Relaxed crystal structures

LuNiAs (P63/mmc), relaxed in r2SCAN:
{"group": "P6_3/mmc", "cell": {"a": 3.986, "c": 14.93}, "sites": [["Lu", "2a", 0, 0, 0], ["Lu", "2b", 0, 0, 0.25], ["Ni", "4f", "1/3", "2/3", 0.1358], ["As", "4f", "1/3", "2/3", 0.6197]]}

Ni2Te3 (P63/mmc), relaxed in r2SCAN:
{"group": "P6_3/mmc", "cell": {"a": 3.904, "c": 16.555}, "sites": [["Ni", "4e", 0, 0, 0.1675], ["Te", "2c", "1/3", "2/3", 0.25], ["Te", "4f", "1/3", "2/3", 0.5921]]}

KNi2P (P63/mmc), relaxed in r2SCAN:
{"group": "P6_3/mmc", "cell": {"a": 3.886, "c": 11.496}, "sites": [["P", "2a", 0, 0, 0], ["K", "2c", "1/3", "2/3", 0.25], ["Ni", "4f", "1/3", "2/3", 0.5275]]}

SrNi (P63/mmc), relaxed in r2SCAN:
{"group": "P6_3/mmc", "cell": {"a": 4.096, "c": 24.603}, "sites": [["Ni", "2a", 0, 0, 0], ["Ni", "4f", "1/3", "2/3", 0.5133], ["Sr", "4f", "1/3", "2/3", 0.098], ["Sr", "2b", 0, 0, 0.25]]}

LiSr2Ni3 (P63/mmc), no spin, relaxed in r2SCAN:
{"group": "P6_3/mmc", "cell": {"a": 4.053, "c": 21.962}, "sites": [["Ni", "2a", 0, 0, 0], ["Ni", "4f", "1/3", "2/3", 0.5154], ["Sr", "4f", "1/3", "2/3", 0.11], ["Li", "2d", "1/3", "2/3", 0.75]]}

NaSr2Ni3 (P63/mmc), relaxed in r2SCAN:
{"group": "P6_3/mmc", "cell": {"a": 4.071, "c": 23.49}, "sites": [["Ni", "2a", 0, 0, 0], ["Ni", "4f", "1/3", "2/3", 0.5148], ["Sr", "4f", "1/3", "2/3", 0.1022], ["Na", "2d", "1/3", "2/3", 0.75]]}
